Relaxed surfaces of MoMn (Fd-3m)

Miller indices refer to the conventional cell with roughly a = 5.9 Å. A slab's termination, or an adsorbate's site, needn't be the most stable one. Unless it was free, the lattice is the bulk crystal's, which may come from another functional.

A (110) slab (20 Mn and 20 Mo atoms), relaxed in PBEsol:
40
Lattice="7.2884 0 0 2.4295 6.9064 0 0 0 22.996" pbc="T T F"
Mo 0.007 0.006 7.326
Mn 4.867 0.829 7.348
Mn 2.421 1.76 7.348
Mo 7.282 2.584 7.326
Mo 4.866 3.459 7.326
Mn 2.438 4.283 7.348
Mn 7.28 5.214 7.348
Mo 4.852 6.037 7.326
Mo 3.634 0 9.389
Mn 1.198 0.821 9.384
Mn 6.09 1.768 9.384
Mo 3.654 2.59 9.389
Mo 8.493 3.453 9.389
Mn 6.057 4.275 9.384
Mn 3.661 5.222 9.384
Mo 8.513 6.044 9.389
Mo 0.003 0.009 11.498
Mn 4.877 0.828 11.498
Mn 2.412 1.762 11.498
Mo 7.285 2.581 11.498
Mo 4.862 3.462 11.498
Mn 2.447 4.281 11.498
Mn 7.271 5.215 11.498
Mo 4.856 6.034 11.498
Mo 3.634 0 13.607
Mn 1.198 0.821 13.612
Mn 6.09 1.768 13.612
Mo 3.654 2.59 13.607
Mo 8.493 3.453 13.607
Mn 6.057 4.275 13.612
Mn 3.661 5.222 13.612
Mo 8.513 6.044 13.607
Mn 4.867 0.829 15.648
Mn 2.421 1.76 15.648
Mn 2.438 4.283 15.648
Mn 7.28 5.214 15.648
Mo 0.007 0.006 15.67
Mo 7.282 2.584 15.67
Mo 4.866 3.459 15.67
Mo 4.852 6.037 15.67

A (311) slab (12 Mn and 12 Mo atoms, net moment 3.8 μB), relaxed in PBEsol:
24
Lattice="4.208 0 0 2.104 7.0125 0 0 0 24.9057" pbc="T T F"
Mo 4.208 4.364 7.565
Mn 4.208 1.365 7.733
Mn 2.104 5.766 8.193
Mo 2.105 3.181 8.627
Mo 2.104 0.553 8.991
Mn 4.208 5.048 9.622
Mn 4.208 2.569 9.988
Mo 2.104 6.991 10.382
Mo 2.104 4.453 10.903
Mn 2.104 1.839 11.311
Mn 4.208 6.407 11.796
Mo 4.208 3.791 12.264
Mo 4.208 1.284 12.642
Mn 2.104 5.681 13.11
Mn 2.104 3.236 13.594
Mo 2.104 0.623 14.003
Mo 4.208 5.098 14.523
Mn 4.208 2.507 14.918
Mn 4.208 0.028 15.284
Mo 2.104 4.523 15.915
Mo 2.103 1.895 16.279
Mn 4.208 6.323 16.713
Mn 4.208 3.71 17.173
Mo 4.208 0.712 17.341

A (111) slab (8 Mn and 8 Mo atoms), relaxed in PBEsol:
16
Lattice="4.208 0 0 -2.104 3.6442 0 0 0 27.4893" pbc="T T F"
Mo 0 0 7.461
Mn 2.104 1.215 8.235
Mn 0 2.429 8.946
Mo 0 0 9.832
Mo 2.104 1.215 10.737
Mn 0 2.429 11.553
Mn 0 0 12.52
Mo 2.104 1.215 13.287
Mo 0 2.429 14.202
Mn 0 0 14.969
Mn 2.104 1.215 15.936
Mo 0 2.429 16.752
Mo 0 0 17.657
Mn 2.104 1.215 18.543
Mn 0 2.429 19.255
Mo 0 0 20.029

A (100) slab (16 Mn and 16 Mo atoms), relaxed in PBEsol:
32
Lattice="4.208 0 0 0 8.4444 0 0 0 25.0596" pbc="T T F"
Mn 2.104 2.11 7.278
Mn 2.104 6.332 7.278
Mo 0 0.062 7.456
Mo 0 4.284 7.456
Mn 0 2.059 8.772
Mo 2.104 4.191 8.781
Mn 0 6.281 8.772
Mo 2.104 8.413 8.781
Mn 0 0.012 10.308
Mo 2.104 2.1 10.287
Mn 0 4.234 10.308
Mo 2.104 6.323 10.287
Mo 0 2.077 11.793
Mn 2.104 4.169 11.828
Mo 0 6.299 11.793
Mn 2.104 8.391 11.828
Mn 2.104 2.115 13.232
Mn 2.104 6.337 13.232
Mo 0 4.207 13.266
Mo 0 8.429 13.266
Mn 0 2.05 14.752
Mo 2.104 4.183 14.773
Mn 0 6.272 14.752
Mo 2.104 8.406 14.773
Mn 0 0.003 16.287
Mo 2.104 2.093 16.278
Mn 0 4.225 16.287
Mo 2.104 6.315 16.278
Mo 0 1.999 17.604
Mo 0 6.221 17.604
Mn 2.104 4.174 17.781
Mn 2.104 8.396 17.781

A (210) slab (32 Mn and 32 Mo atoms), relaxed in PBEsol:
64
Lattice="7.3213 0 0 2.4186 10.8674 0 0 0 24.5531" pbc="T T F"
Mn 3.637 3.234 7.375
Mn 8.507 8.668 7.375
Mo 4.928 0.78 7.51
Mo 2.476 6.214 7.51
Mo 2.452 1.034 8.022
Mn 1.282 3.838 7.972
Mo 7.322 6.468 8.022
Mn 6.152 9.271 7.972
Mo 6.071 4.202 8.518
Mo 3.62 9.635 8.518
Mn 7.337 1.615 8.662
Mn 4.886 7.049 8.662
Mn 4.901 2.158 9.284
Mo 3.702 4.897 9.281
Mn 2.45 7.591 9.284
Mo 8.572 10.331 9.281
Mo 2.426 2.704 9.949
Mo 7.296 8.138 9.949
Mn 3.624 0.015 9.962
Mn 8.493 5.449 9.962
Mn 1.243 0.509 10.589
Mo 7.296 3.293 10.565
Mn 6.113 5.943 10.589
Mo 4.845 8.727 10.565
Mo 6.086 1.096 11.288
Mn 4.828 3.8 11.321
Mo 3.635 6.53 11.288
Mn 2.377 9.233 11.321
Mo 3.666 1.627 11.946
Mn 2.469 4.356 11.946
Mo 8.536 7.06 11.946
Mn 7.338 9.789 11.946
Mn 1.184 2.164 12.607
Mo 7.308 4.893 12.607
Mn 6.054 7.597 12.607
Mo 4.856 10.326 12.607
Mn 6.146 2.72 13.232
Mn 3.694 8.153 13.232
Mo 4.888 5.423 13.265
Mo 2.436 10.857 13.265
Mn 4.861 0.576 13.964
Mo 3.677 3.226 13.988
Mn 2.409 6.01 13.964
Mo 8.547 8.66 13.988
Mn 2.48 1.07 14.591
Mo 1.226 3.815 14.604
Mn 7.35 6.504 14.591
Mo 6.096 9.249 14.604
Mo 7.271 1.622 15.273
Mn 6.072 4.362 15.27
Mo 4.82 7.056 15.273
Mn 3.621 9.795 15.27
Mn 3.637 4.904 15.892
Mn 8.507 10.338 15.892
Mo 4.902 2.318 16.035
Mo 2.451 7.751 16.035
Mo 3.652 0.051 16.531
Mo 8.522 5.485 16.531
Mn 2.37 2.682 16.581
Mn 7.24 8.116 16.581
Mo 1.176 0.306 17.043
Mo 6.046 5.739 17.043
Mn 7.336 3.285 17.178
Mn 4.885 8.719 17.178

A (331) slab (16 Mn and 16 Mo atoms, net moment 2 μB), relaxed in PBEsol with the first 12 atoms held:
32
Lattice="4.208 0 0 2.104 9.1972 0 0 0 25.1433" pbc="T T F"
Mn 4.208 4.91 10.725
Mn 2.104 3.397 11.012
Mo 4.208 1.993 11.395
Mo 2.104 0.512 11.71
Mn 2.104 8.305 12.093
Mn 4.208 6.792 12.38
Mo 2.104 5.388 12.763
Mo 4.208 3.907 13.079
Mn 2.104 2.503 13.461
Mn 4.208 0.99 13.749
Mo 4.208 8.783 14.131
Mo 2.104 7.302 14.447
Mo 4.208 0.916 7.549
Mo 4.208 8.537 7.623
Mn 2.104 7.322 8.089
Mn 4.208 5.817 8.39
Mo 2.104 4.435 8.599
Mo 4.208 3.012 9.054
Mn 2.104 1.511 9.192
Mn 4.208 0.053 9.624
Mo 4.208 7.818 10.01
Mo 2.104 6.276 10.348
Mn 4.208 5.879 14.853
Mn 2.104 4.417 15.068
Mo 4.208 2.957 15.47
Mo 2.104 1.403 15.936
Mn 4.208 0.04 16.165
Mn 4.208 7.763 16.387
Mo 2.104 6.463 16.823
Mo 4.208 4.923 17.099
Mn 2.104 3.551 17.392
Mn 4.208 1.848 17.747

A (211) slab (36 Mn and 36 Mo atoms), relaxed in PBEsol:
72
Lattice="4.208 0 0 0 20.7193 0 0 0 24.2979" pbc="T T F"
Mo 0 0.117 7.379
Mo 0 2.607 7.411
Mn 0 5.288 7.352
Mn 0 7.872 7.421
Mo 0 10.477 7.379
Mo 0 12.967 7.411
Mn 0 15.648 7.352
Mn 0 18.231 7.421
Mo 2.104 6.878 8.431
Mo 2.104 17.238 8.431
Mn 2.104 1.75 8.478
Mn 2.104 4.272 8.514
Mo 2.104 9.487 8.521
Mn 2.104 12.11 8.478
Mn 2.104 14.632 8.514
Mo 2.104 19.846 8.521
Mn 0 0.797 9.659
Mo 0 3.458 9.69
Mo 0 6.06 9.714
Mn 0 11.157 9.659
Mo 0 13.818 9.69
Mo 0 16.419 9.714
Mn 0 8.654 9.762
Mn 0 19.014 9.762
Mo 2.104 0.018 10.943
Mo 2.104 2.577 10.923
Mn 2.104 5.194 10.939
Mn 2.104 7.716 10.917
Mo 2.104 10.377 10.943
Mo 2.104 12.937 10.923
Mn 2.104 15.554 10.939
Mn 2.104 18.076 10.917
Mn 0 1.764 12.123
Mo 0 9.486 12.147
Mn 0 12.124 12.123
Mo 0 19.846 12.147
Mn 0 4.279 12.174
Mo 0 6.917 12.151
Mn 0 14.639 12.174
Mo 0 17.276 12.151
Mn 2.104 0.849 13.359
Mo 2.104 3.466 13.375
Mo 2.104 6.025 13.355
Mn 2.104 8.687 13.381
Mn 2.104 11.208 13.359
Mo 2.104 13.826 13.375
Mo 2.104 16.385 13.355
Mn 2.104 19.046 13.381
Mn 0 7.749 14.536
Mn 0 18.108 14.536
Mo 0 2.585 14.608
Mn 0 5.246 14.639
Mo 0 10.343 14.584
Mo 0 12.945 14.608
Mn 0 15.605 14.639
Mo 0 20.703 14.584
Mn 2.104 1.771 15.784
Mn 2.104 4.293 15.82
Mo 2.104 6.916 15.777
Mn 2.104 12.131 15.784
Mn 2.104 14.653 15.82
Mo 2.104 17.276 15.777
Mo 2.104 9.525 15.866
Mo 2.104 19.884 15.866
Mn 0 0.755 16.946
Mo 0 3.436 16.887
Mo 0 5.926 16.919
Mn 0 8.531 16.877
Mn 0 11.114 16.946
Mo 0 13.796 16.887
Mo 0 16.286 16.919
Mn 0 18.891 16.877
